Relaxed structures from a DFT study of an interstitial N2 molecule in amorphous In-Ga-Zn oxide (In:Ga:Zn = 5:1:6)

They can include metastable forms and reference structures, such as a clean host or a free molecule. Learned potentials proposed many of the starting structures, and made any amorphous part.

A periodic cell (Ga6In30N2O90Zn36), relaxed in r2SCAN:
164
Lattice="12.7451 0 0 0 12.7451 0 0 0 12.7451" pbc="T T T"
O 6.215 1.633 0.012
O 6.813 4.504 0.186
Ga 2.976 5.142 0.181
O 9 12.526 0.218
O 10.565 6.258 0.301
O 1.177 11.524 0.263
O 3.77 3.507 0.535
O 4.142 6.495 0.534
O 4.805 11.015 0.478
O 9.404 8.908 0.624
Zn 11.351 9.222 0.788
O 1.232 1.725 0.866
Zn 8.615 3.996 0.857
O 1.394 5.675 1.017
Zn 12.464 2.885 1.142
Zn 3.003 11.632 1.082
Zn 12.428 12.522 1.121
Zn 8.983 10.845 1.256
O 11.006 11.084 1.335
In 5.793 3.116 1.476
O 2.612 9.453 1.499
O 7.134 7.044 1.736
In 9.168 6.996 1.662
Zn 3.314 7.604 1.832
In 9.389 1.257 1.876
In 5.668 9.601 1.921
O 11.493 1.237 2.097
In 2.665 2.273 2.187
O 7.727 2.555 2.165
O 9.142 4.955 2.42
O 12.255 8.734 2.496
O 7.664 10.046 2.49
O 2.968 12.63 2.806
O 4.63 2.098 2.866
O 12.284 3.874 2.861
O 2.861 4.24 3.014
O 4.82 8.046 3.124
In 1.123 5.386 3.209
In 1.34 9.454 3.154
O 0.404 11.429 3.157
O 9.071 12.323 3.209
O 5.918 4.599 3.337
Zn 6.222 6.611 3.4
O 2.061 7.321 3.357
In 11.034 11.416 3.443
Zn 10.697 4.901 3.585
O 9.715 7.508 3.604
O 5.298 10.979 3.58
In 4.824 0.279 3.748
In 7.95 3.711 3.915
Zn 7.323 11.447 3.873
Ga 1.514 12.651 3.931
O 1.33 1.77 3.953
O 9.696 2.351 3.98
Ga 11.435 8.086 3.975
Zn 8.465 9.02 4.004
In 11.838 2.105 4.095
O 12.053 6.244 4.098
Ga 4.253 4.334 4.219
O 6.779 0.471 4.588
O 10.384 9.793 4.569
O 7.3 7.474 4.828
O 11.206 0.158 4.926
Zn 9.17 0.737 4.892
In 3.505 7.769 4.876
O 2.476 9.735 4.908
O 9.351 4.858 5.159
O 4.304 5.883 5.321
Zn 4.356 10.499 5.252
O 1.536 4.91 5.43
Zn 8.977 6.7 5.401
O 7.652 10.201 5.494
O 3.882 3.11 5.596
O 12.442 8.408 5.595
O 1.389 12.29 5.712
O 7.148 3.166 5.848
O 4.3 12.444 5.849
In 1.761 2.837 5.859
O 12.455 2.551 6.085
In 0.143 6.354 6.066
Zn 6.628 8.516 6.268
O 4.704 8.905 6.307
Zn 12.319 12.451 6.393
In 6.252 0.605 6.552
O 1.994 7.398 6.551
In 10.789 9.411 6.613
O 8.62 0.255 6.715
Zn 5.536 3.592 6.706
Zn 8.614 4.037 6.755
In 1.346 9.43 6.812
O 9.931 7.55 6.852
Ga 2.761 12.413 6.92
Ga 8.167 11.148 6.953
In 3.05 5.622 7.071
O 12.37 10.606 7.262
O 2.262 1.366 7.568
Zn 11.705 3.44 7.601
O 11.91 5.366 7.552
O 2.676 10.784 7.793
O 6.597 11.627 7.783
O 5.403 1.885 7.86
O 9.751 2.973 7.902
O 9.538 10.5 7.931
O 11.803 0.355 8.138
O 4.613 4.569 8.06
O 1.936 4.162 8.228
O 6.66 8.35 8.213
In 9.848 0.941 8.288
O 8.336 5.443 8.275
Zn 4.627 8.665 8.306
In 10.376 6.291 8.508
In 3.473 2.743 8.692
O 3.552 7.058 8.834
Zn 0.704 1.242 8.951
O 0.835 8.92 9.115
Zn 12.182 11.388 9.106
N 3.995 0.042 9.409
O 12.249 2.802 9.42
In 7.166 6.793 9.395
Zn 8.842 3.875 9.489
Zn 6.079 1.57 9.615
Zn 9.6 9.672 9.715
Zn 2.085 10.444 9.683
In 6.533 10.874 9.705
Zn 4.206 5.42 9.801
O 10.412 7.874 9.896
O 4.831 9.802 9.867
O 1.086 12.174 9.888
In 1.974 7.415 10.145
O 7.549 2.747 10.243
In 0.939 4.181 10.198
N 3.673 12.061 10.168
O 9.707 0.884 10.339
O 10.237 4.905 10.261
O 2.022 2.232 10.418
O 4.75 2.871 10.38
Zn 12.093 8.764 10.448
O 0.278 6.227 10.458
O 11.157 10.62 10.542
O 5.852 5.753 10.644
O 8.131 10.225 10.749
O 6.463 12.74 10.675
O 2.703 5.258 11.058
In 11.058 2.57 11.202
Zn 6.259 3.865 11.186
O 2.596 9.17 11.216
Zn 9.777 6.484 11.326
O 7.959 7.124 11.332
Zn 10.544 12.159 11.612
In 1.346 0.517 11.747
In 8.025 1.193 11.715
Zn 3.587 2.295 11.789
Zn 4.456 9.561 11.77
O 11.964 0.744 11.966
Zn 7.887 8.948 12.135
O 12.446 3.892 12.155
O 12.625 8.382 12.308
O 3.405 0.488 12.429
Zn 5.312 12.722 12.427
In 12.53 6.087 12.518
O 9.504 2.567 12.682
In 6.174 6.563 12.687
O 5.971 8.718 12.672
Zn 1.372 9.595 12.7

A periodic cell (Ga6In30N2O90Zn36), relaxed in HSE06:
164
Lattice="12.7451 0 0 0 12.7451 0 0 0 12.7451" pbc="T T T"
O 6.237 1.637 0.02
O 6.797 4.5 0.194
Ga 2.977 5.141 0.186
O 9.003 12.541 0.217
O 10.584 6.302 0.296
O 1.18 11.53 0.267
O 3.774 3.508 0.545
O 4.144 6.487 0.542
O 4.811 11.019 0.477
O 9.393 8.911 0.63
Zn 11.342 9.21 0.81
O 1.251 1.737 0.864
Zn 8.6 3.989 0.857
O 1.39 5.667 1.019
Zn 3.009 11.65 1.082
Zn 12.411 12.511 1.118
Zn 12.478 2.884 1.152
Zn 8.984 10.852 1.257
O 10.997 11.08 1.367
In 5.799 3.11 1.483
O 2.608 9.45 1.501
O 7.154 7.019 1.715
In 9.177 6.994 1.66
Zn 3.327 7.611 1.838
In 9.39 1.258 1.886
In 5.665 9.623 1.921
O 11.487 1.24 2.1
In 2.669 2.277 2.19
O 7.736 2.561 2.176
O 9.158 4.957 2.405
O 12.273 8.729 2.505
O 7.653 10.06 2.49
O 4.63 2.062 2.832
O 2.969 12.617 2.825
O 12.296 3.871 2.874
O 2.849 4.23 3.026
O 4.827 8.066 3.123
In 1.347 9.455 3.146
In 1.128 5.388 3.209
O 0.395 11.421 3.169
O 9.065 12.338 3.224
O 5.904 4.603 3.328
Zn 6.231 6.623 3.38
O 2.073 7.314 3.36
In 11.027 11.423 3.457
Zn 10.709 4.901 3.581
O 9.732 7.521 3.588
O 5.294 10.994 3.576
In 4.815 0.281 3.763
O 1.325 1.766 3.942
In 7.963 3.73 3.909
Zn 7.317 11.454 3.884
Ga 1.502 12.65 3.923
O 9.701 2.356 3.984
Ga 11.449 8.084 3.976
Zn 8.468 9.028 3.997
In 11.833 2.106 4.096
O 12.071 6.245 4.097
Ga 4.248 4.352 4.219
O 6.746 0.463 4.637
O 10.398 9.797 4.573
O 7.315 7.48 4.811
O 11.208 0.166 4.922
Zn 9.169 0.75 4.907
In 3.498 7.761 4.879
O 2.457 9.718 4.905
O 9.368 4.869 5.141
Zn 4.335 10.485 5.231
O 4.285 5.884 5.329
O 1.541 4.907 5.448
Zn 8.992 6.708 5.386
O 7.66 10.209 5.498
O 3.873 3.103 5.571
O 12.437 8.391 5.604
O 1.381 12.311 5.704
In 1.763 2.831 5.827
O 7.152 3.246 5.82
O 4.278 12.423 5.857
O 12.467 2.572 6.072
In 0.146 6.347 6.063
Zn 6.62 8.505 6.253
O 4.697 8.9 6.293
Zn 12.313 12.439 6.389
In 6.201 0.523 6.585
O 1.987 7.393 6.558
In 10.793 9.396 6.606
O 8.638 0.248 6.738
Zn 5.524 3.562 6.688
Zn 8.624 4.057 6.742
In 1.34 9.417 6.809
O 9.932 7.55 6.851
Ga 2.736 12.411 6.919
Ga 8.191 11.147 6.952
In 3.038 5.614 7.077
O 12.369 10.593 7.249
O 11.9 5.388 7.544
O 2.269 1.373 7.566
Zn 11.721 3.457 7.603
O 5.413 1.866 7.85
O 2.644 10.785 7.787
O 6.623 11.595 7.8
O 9.758 2.98 7.889
O 9.547 10.471 7.916
O 4.594 4.548 8.05
O 11.801 0.359 8.13
O 6.641 8.265 8.188
In 9.863 0.966 8.285
O 1.939 4.18 8.268
O 8.341 5.447 8.276
Zn 4.651 8.639 8.312
In 10.369 6.3 8.503
In 3.462 2.748 8.693
O 3.535 7.05 8.839
Zn 0.704 1.248 8.96
O 0.819 8.912 9.119
Zn 12.183 11.393 9.092
N 4.001 0.025 9.39
O 12.246 2.811 9.436
In 7.162 6.76 9.4
Zn 8.858 3.878 9.477
Zn 6.096 1.604 9.614
Zn 9.597 9.675 9.709
Zn 2.054 10.436 9.676
In 6.538 10.9 9.732
Zn 4.193 5.413 9.796
O 10.413 7.877 9.886
O 4.869 9.795 9.868
O 1.083 12.177 9.896
In 1.965 7.422 10.133
In 0.941 4.179 10.218
O 10.235 4.93 10.248
N 3.687 12.057 10.151
O 9.708 0.91 10.329
O 7.558 2.768 10.258
O 2.009 2.224 10.423
O 4.736 2.862 10.372
O 0.306 6.225 10.488
Zn 12.079 8.772 10.462
O 11.149 10.634 10.526
O 5.84 5.748 10.646
O 6.475 0.015 10.672
O 8.119 10.202 10.744
O 2.706 5.232 11.072
In 11.074 2.56 11.219
Zn 6.243 3.862 11.195
O 2.598 9.162 11.202
Zn 9.782 6.497 11.32
O 7.948 7.105 11.323
Zn 10.536 12.177 11.59
In 8.034 1.212 11.721
In 1.349 0.511 11.755
Zn 3.567 2.307 11.792
Zn 4.463 9.556 11.763
O 11.972 0.741 11.967
Zn 7.876 8.923 12.133
O 12.438 3.894 12.159
O 12.625 8.399 12.314
O 3.405 0.488 12.413
Zn 5.313 12.738 12.428
In 12.538 6.092 12.526
O 9.512 2.569 12.681
In 6.166 6.555 12.69
O 5.962 8.707 12.693
Zn 1.385 9.598 12.693
